Relaxed structures from a DFT study of a free-standing (-111) film of 5 cation layers cut from monoclinic (P21/c) Hf0.5Zr0.5O2; Hf and Zr in alternate planes, with 3 HCl taken up on each face per 44 Å² cell

They can include metastable forms, forms that only their symmetry keeps from distorting, and reference structures, such as a clean host or a free molecule. Many lattices were held, and may come from another functional. Learned potentials proposed many of the starting structures, and made any amorphous part.

A film (6 Cl, 6 H, 10 Hf, 40 O and 10 Zr atoms), relaxed in r2SCAN+rVV10:
72
Lattice="6.7262 0 0 3.2387 6.5365 0 0 0 32.3" pbc="T T F"
Cl 4.337 4.854 6.999
Cl 5.173 1.357 7.226
H 1.965 0.069 7.29
H 3.198 1.088 7.432
O 2.294 0.869 7.782
Cl 8.177 4.187 8.077
H 6.674 0.17 8.204
O 0.137 0.106 9.171
O 5.548 3.546 9.315
Zr 3.704 4.418 9.417
O 3.392 2.428 9.716
Hf 5.34 1.584 9.77
Zr 2.094 0.915 9.959
O 7.254 6.516 9.968
Hf 7.035 4.53 10.261
O 7.324 2.252 10.558
O 5.076 5.485 10.75
O 9.019 4.63 10.996
O 5.142 1.835 11.794
O 2.359 1.136 12.165
O 6.838 4.26 12.34
Zr 7.089 2.034 12.679
O 0.186 0.007 12.844
Hf 5.351 5.672 12.941
Zr 8.85 4.979 13.043
O 4.063 4.078 13.147
Hf 3.855 2.057 13.362
O 7.33 6.395 13.67
O 1.884 2.991 13.873
O 5.782 2.193 14.254
O 5.149 6.022 14.928
O 9.096 5.254 15.3
O 3.611 1.839 15.498
Zr 7.114 6.164 15.814
O 6.917 4.131 15.97
Hf 2.125 3.25 16.069
O 0.833 1.669 16.331
Zr 5.604 2.571 16.259
Hf 3.85 6.189 16.516
O 4.097 3.996 16.828
O 5.375 0.565 17.05
O 5.794 6.3 17.392
O 1.922 3.591 18.067
O 5.862 2.828 18.475
O 3.619 5.977 18.655
Zr 3.869 3.761 18.972
O 3.689 1.723 19.161
Hf 5.61 0.839 19.28
Zr 2.381 0.15 19.384
O 7.564 5.795 19.46
Hf 7.365 3.783 19.654
O 0.871 1.575 19.987
O 5.384 4.681 20.184
O 2.565 3.958 20.527
O 5.413 1.155 21.323
O 2.672 0.33 21.593
O 7.117 3.578 21.766
Zr 0.685 1.284 22.078
Hf 5.636 4.897 22.36
O 3.735 5.821 22.355
O 4.352 3.365 22.597
Zr 2.384 4.23 22.571
Hf 4.02 1.387 22.898
O 2.181 2.269 23.024
O 7.559 5.723 23.17
H 7.745 5.651 24.136
Cl 6.229 1.609 24.262
O 5.436 4.929 24.512
H 4.538 4.7 24.869
H 5.755 5.738 24.999
Cl 2.559 4.475 25.127
Cl 3.349 0.961 25.301

A film (6 Cl, 6 H, 10 Hf, 40 O and 10 Zr atoms), relaxed in r2SCAN+rVV10:
72
Lattice="6.7262 0 0 3.2387 6.5365 0 0 0 32.3" pbc="T T F"
Cl 4.305 4.926 6.984
Cl 5.125 1.31 7.243
H 1.732 0.272 7.307
H 3.063 1.173 7.416
O 2.172 1.002 7.809
H 5.689 3.555 8.088
Cl 8.168 4.323 8.07
O 5.6 3.558 9.064
Zr 3.633 4.54 9.43
O 0.163 0.125 9.468
Hf 5.368 1.472 9.73
O 3.392 2.499 9.718
Zr 2.062 0.945 9.987
O 7.224 6.529 9.982
Hf 7.047 4.525 10.307
O 7.32 2.381 10.563
O 5.137 5.345 10.766
O 8.985 4.661 11.028
O 5.141 1.867 11.765
O 2.335 1.12 12.155
O 6.848 4.269 12.4
Zr 7.073 2.04 12.675
O 0.178 0.007 12.852
Hf 5.339 5.664 12.959
Zr 8.841 4.983 13.082
O 4.051 4.079 13.171
Hf 3.852 2.054 13.349
O 7.321 6.414 13.683
O 1.885 2.973 13.879
O 5.77 2.194 14.252
O 5.141 6.014 14.945
O 9.086 5.251 15.312
O 3.609 1.838 15.504
Zr 7.104 6.167 15.827
O 6.911 4.129 15.978
Hf 2.12 3.24 16.076
O 7.549 1.664 16.334
Zr 5.597 2.568 16.262
Hf 3.842 6.185 16.531
O 4.091 3.992 16.84
O 5.368 0.562 17.061
O 5.786 6.304 17.404
O 1.917 3.576 18.078
O 5.856 2.82 18.485
O 3.613 5.969 18.668
Zr 3.863 3.752 18.983
O 3.684 1.716 19.182
Hf 5.604 0.833 19.294
Zr 2.376 0.141 19.4
O 7.558 5.786 19.468
Hf 7.36 3.773 19.665
O 0.866 1.566 20.002
O 5.379 4.672 20.197
O 2.56 3.953 20.54
O 5.409 1.142 21.338
O 2.668 0.32 21.609
O 7.113 3.569 21.78
Zr 0.68 1.274 22.093
Hf 5.632 4.887 22.376
O 3.731 5.811 22.373
O 4.348 3.354 22.612
Zr 2.38 4.22 22.585
Hf 4.016 1.377 22.914
O 2.177 2.259 23.038
O 7.555 5.712 23.186
H 7.742 5.639 24.151
Cl 6.225 1.6 24.278
O 5.433 4.918 24.528
H 4.534 4.69 24.885
H 5.751 5.727 25.015
Cl 2.554 4.464 25.142
Cl 3.345 0.951 25.316

A film (6 Cl, 6 H, 10 Hf, 40 O and 10 Zr atoms), relaxed in r2SCAN+rVV10:
72
Lattice="6.7262 0 0 3.2387 6.5365 0 0 0 32.3" pbc="T T F"
Cl 4.261 4.471 6.981
H 5.062 2.473 7.228
H 4.305 1.124 7.288
Cl 2.215 0.997 7.402
O 5.139 1.555 7.582
H 6.773 0.231 8.137
Cl 8.118 4.289 8.08
O 0.064 0.13 9.108
O 5.54 3.553 9.342
Zr 3.679 4.445 9.422
Hf 5.326 1.608 9.837
O 3.38 2.489 9.824
O 3.982 0.028 9.909
Zr 2.078 0.955 9.882
Hf 7.007 4.581 10.265
O 7.314 2.257 10.568
O 5.052 5.54 10.724
O 8.98 4.716 10.992
O 5.145 1.809 11.831
O 2.351 1.152 12.188
O 6.817 4.282 12.338
Zr 7.097 2.05 12.693
O 0.178 0.03 12.892
Hf 5.337 5.698 12.948
Zr 8.837 5 13.049
O 4.044 4.091 13.101
Hf 3.84 2.077 13.38
O 7.323 6.408 13.689
O 1.874 3.02 13.887
O 5.773 2.243 14.264
O 5.146 5.996 14.942
O 9.091 5.258 15.316
O 3.602 1.846 15.505
Zr 7.109 6.167 15.827
O 6.917 4.14 16.018
Hf 2.119 3.257 16.09
O 7.552 1.669 16.319
Zr 5.6 2.574 16.271
Hf 3.846 6.192 16.53
O 4.093 3.997 16.848
O 5.37 0.571 17.062
O 5.787 6.324 17.403
O 1.923 3.568 18.09
O 5.86 2.821 18.495
O 3.615 5.973 18.667
Zr 3.867 3.755 18.99
O 3.69 1.72 19.195
Hf 5.607 0.835 19.299
Zr 2.379 0.145 19.4
O 7.56 5.787 19.462
Hf 7.363 3.776 19.673
O 0.869 1.567 20.009
O 5.382 4.678 20.202
O 2.563 3.963 20.547
O 5.413 1.138 21.343
O 2.672 0.321 21.613
O 7.115 3.57 21.785
Zr 0.684 1.274 22.098
Hf 5.635 4.889 22.381
O 3.736 5.812 22.383
O 4.352 3.354 22.612
Zr 2.384 4.221 22.592
Hf 4.019 1.377 22.917
O 2.18 2.26 23.042
O 7.559 5.712 23.19
H 7.744 5.642 24.156
Cl 6.226 1.602 24.282
O 5.439 4.912 24.534
H 4.54 4.683 24.89
H 5.756 5.721 25.021
Cl 2.56 4.465 25.147
Cl 3.346 0.949 25.319

A film (6 Cl, 6 H, 10 Hf, 40 O and 10 Zr atoms), relaxed in r2SCAN+rVV10:
72
Lattice="6.7262 0 0 3.2387 6.5365 0 0 0 32.5" pbc="T T F"
Cl 4.346 4.646 7.023
H 4.907 2.959 7.069
Cl 5.221 1.581 7.158
H 1.819 0.062 7.413
H 3.071 1.026 7.494
O 2.205 0.826 7.891
Cl 8.16 4.299 8.217
O 0.138 0.147 9.489
O 5.517 3.559 9.451
Zr 3.66 4.517 9.636
O 3.358 2.452 9.771
Hf 5.36 1.56 9.957
O 3.988 0.001 10.071
Zr 2.031 0.938 10.121
Hf 6.996 4.538 10.435
O 7.332 2.356 10.744
O 5.108 5.47 10.954
O 9.001 4.628 11.184
O 5.134 1.844 11.942
O 2.347 1.158 12.323
O 6.837 4.288 12.537
Zr 7.093 2.064 12.846
O 0.178 0.032 13.017
Hf 5.345 5.695 13.117
Zr 8.842 5.005 13.226
O 4.055 4.099 13.32
Hf 3.847 2.079 13.528
O 7.322 6.428 13.846
O 1.883 3.005 14.047
O 5.772 2.222 14.414
O 5.142 6.041 15.108
O 9.088 5.273 15.474
O 3.607 1.86 15.666
Zr 7.105 6.186 15.99
O 6.912 4.151 16.144
Hf 2.12 3.268 16.243
Zr 5.599 2.59 16.424
O 7.551 1.688 16.498
Hf 3.843 6.208 16.692
O 4.092 4.014 17.001
O 5.368 0.585 17.222
O 5.787 6.324 17.568
O 1.917 3.604 18.241
O 5.857 2.844 18.647
O 3.613 5.993 18.83
Zr 3.865 3.777 19.146
O 3.684 1.74 19.339
Hf 5.604 0.857 19.455
Zr 2.376 0.166 19.562
O 7.558 5.81 19.633
Hf 7.36 3.798 19.828
O 0.865 1.59 20.164
O 5.379 4.697 20.359
O 2.56 3.975 20.702
O 5.407 1.167 21.499
O 2.667 0.344 21.77
O 7.112 3.592 21.941
Zr 0.678 1.297 22.255
Hf 5.631 4.911 22.537
O 3.73 5.834 22.532
Zr 2.379 4.242 22.747
O 4.347 3.377 22.773
Hf 4.016 1.4 23.075
O 2.176 2.282 23.199
O 7.555 5.736 23.345
H 7.74 5.663 24.311
Cl 6.224 1.622 24.44
O 5.432 4.941 24.689
H 4.533 4.713 25.046
H 5.75 5.75 25.176
Cl 2.553 4.489 25.302
Cl 3.344 0.974 25.477

A film (6 Cl, 6 H, 10 Hf, 40 O and 10 Zr atoms), relaxed in r2SCAN+rVV10:
72
Lattice="6.7262 0 0 3.2387 6.5365 0 0 0 32.4" pbc="T T F"
H 4.912 2.921 7.04
Cl 4.348 4.609 6.991
Cl 5.23 1.545 7.132
H 1.83 0.019 7.386
H 3.084 0.981 7.468
O 2.216 0.783 7.862
Cl 8.162 4.274 8.187
O 5.521 3.532 9.421
O 0.142 0.119 9.459
Zr 3.664 4.488 9.604
O 3.362 2.423 9.735
Hf 5.364 1.532 9.929
O 7.233 6.51 10.048
Zr 2.035 0.911 10.09
Hf 7.001 4.509 10.405
O 7.336 2.328 10.714
O 5.113 5.442 10.923
O 2.28 4.595 11.153
O 5.138 1.823 11.913
O 2.352 1.134 12.292
O 6.842 4.261 12.507
Zr 7.098 2.038 12.818
O 0.182 0.005 12.98
Hf 5.351 5.669 13.083
Zr 8.847 4.978 13.195
O 4.062 4.074 13.296
Hf 3.85 2.053 13.499
O 7.327 6.403 13.811
O 1.888 2.98 14.019
O 5.777 2.186 14.387
O 5.145 6.029 15.072
O 9.092 5.252 15.441
O 3.609 1.838 15.638
Zr 7.111 6.164 15.953
O 6.913 4.128 16.093
Hf 2.122 3.247 16.22
Zr 5.6 2.575 16.394
O 0.831 1.669 16.486
Hf 3.85 6.184 16.655
O 4.09 3.993 16.971
O 5.373 0.564 17.187
O 5.795 6.282 17.532
O 1.908 3.616 18.213
O 5.86 2.835 18.61
O 3.617 5.977 18.796
Zr 3.86 3.761 19.124
O 3.68 1.721 19.275
Hf 5.61 0.846 19.389
Zr 2.379 0.141 19.523
O 7.568 5.803 19.614
Hf 7.354 3.792 19.811
O 0.87 1.582 20.121
O 5.38 4.677 20.329
O 2.553 3.928 20.685
O 5.409 1.214 21.428
O 2.676 0.325 21.717
O 7.11 3.615 21.949
Zr 0.686 1.291 22.2
O 3.704 5.831 22.444
Hf 5.624 4.934 22.561
Zr 2.375 4.242 22.739
O 4.343 3.392 22.762
Hf 4.046 1.41 22.966
O 2.19 2.244 23.131
O 7.601 5.812 23.322
H 7.695 5.623 24.285
Cl 6.224 1.583 24.395
Cl 5.384 5.201 25.003
O 3.505 1.33 25.163
Cl 2.238 4.224 25.298
H 2.913 0.579 25.389
H 3.039 2.16 25.409
